Relaxed structures: HfVBr6

One point defect at a time was put into HfVBr6: Hf interstitial; H interstitial; Li interstitial. The perfect cell has 24 atoms. Its lattice was held, and the atoms relaxed.

HfVBr6 (P-31m), spin-polarized, relaxed in vdW-DF-C09 (SIESTA):
{"group": "P-31m", "cell": {"a": 6.449, "c": 6.221}, "sites": [["Br", "6k", 0, 0.3233, 0.2523], ["Hf", "1a", 0, 0, 0], ["V", "1b", 0, 0, 0.5]]}

A neutral Hf interstitial in HfVBr6 (P-31m), 24-atom cell, spin-polarized, relaxed in r2SCAN+D3(BJ) (VASP):
{"group": "R32", "cell": {"a": 11.463, "c": 19.085}, "sites": [["Br", "18f", 0.0885, 0.2212, 0.2541], ["Br", "18f", 0.0915, 0.5379, 0.2472], ["Br", "18f", 0.0995, 0.8784, 0.9151], ["Hf", "3a", 0, 0, 0], ["Hf", "9d", 0, 0.3193, 0], ["V", "9e", 0, 0.3406, 0.5]]}

A neutral Hf interstitial in HfVBr6 (P-31m), 24-atom cell, spin-polarized, relaxed in rev-vdW-DF2 (VASP):
{"group": "R32", "cell": {"a": 11.413, "c": 18.943}, "sites": [["Br", "18f", 0.089, 0.2205, 0.2538], ["Br", "18f", 0.0923, 0.5394, 0.246], ["Br", "18f", 0.0971, 0.8766, 0.9135], ["Hf", "3a", 0, 0, 0], ["Hf", "9d", 0, 0.3175, 0], ["V", "9e", 0, 0.3411, 0.5]]}

A neutral Hf interstitial in HfVBr6 (P-31m), 24-atom cell, spin-polarized, relaxed in vdW-DF-C09 (SIESTA):
{"group": "R32", "cell": {"a": 11.17, "c": 18.664}, "sites": [["Br", "18f", 0.0954, 0.2203, 0.2527], ["Br", "18f", 0.0961, 0.8733, 0.9125], ["Br", "18f", 0.0985, 0.5456, 0.2468], ["Hf", "3a", 0, 0, 0], ["Hf", "9d", 0, 0.3205, 0], ["V", "9e", 0, 0.3386, 0.5]]}

A neutral Li interstitial in HfVBr6 (P-31m), 24-atom cell, spin-polarized, relaxed in r2SCAN+D3(BJ) (VASP):
{"group": "R32", "cell": {"a": 11.463, "c": 19.085}, "sites": [["Br", "18f", 0.1038, 0.2259, 0.2493], ["Br", "18f", 0.104, 0.5417, 0.25], ["Br", "18f", 0.1046, 0.5452, 0.5852], ["Hf", "9d", 0, 0.3402, 0], ["Li", "3a", 0, 0, 0], ["V", "9e", 0, 0.3336, 0.5]]}

A neutral Li interstitial in HfVBr6 (P-31m), 24-atom cell, spin-polarized, relaxed in rev-vdW-DF2 (VASP):
{"group": "R32", "cell": {"a": 11.413, "c": 18.943}, "sites": [["Br", "18f", 0.1038, 0.5463, 0.5841], ["Br", "18f", 0.1051, 0.5436, 0.2491], ["Br", "18f", 0.1054, 0.2254, 0.2482], ["Hf", "9d", 0, 0.3406, 0], ["Li", "3a", 0, 0, 0], ["V", "9e", 0, 0.3332, 0.5]]}

A neutral Li interstitial in HfVBr6 (P-31m), 24-atom cell, spin-polarized, relaxed in vdW-DF-C09 (SIESTA):
{"group": "R32", "cell": {"a": 11.17, "c": 18.664}, "sites": [["Br", "18f", 0.1031, 0.5497, 0.5835], ["Br", "18f", 0.1074, 0.2254, 0.5825], ["Br", "18f", 0.1089, 0.2237, 0.2477], ["Hf", "9d", 0, 0.3418, 0], ["Li", "3a", 0, 0, 0], ["V", "9e", 0, 0.3323, 0.5]]}
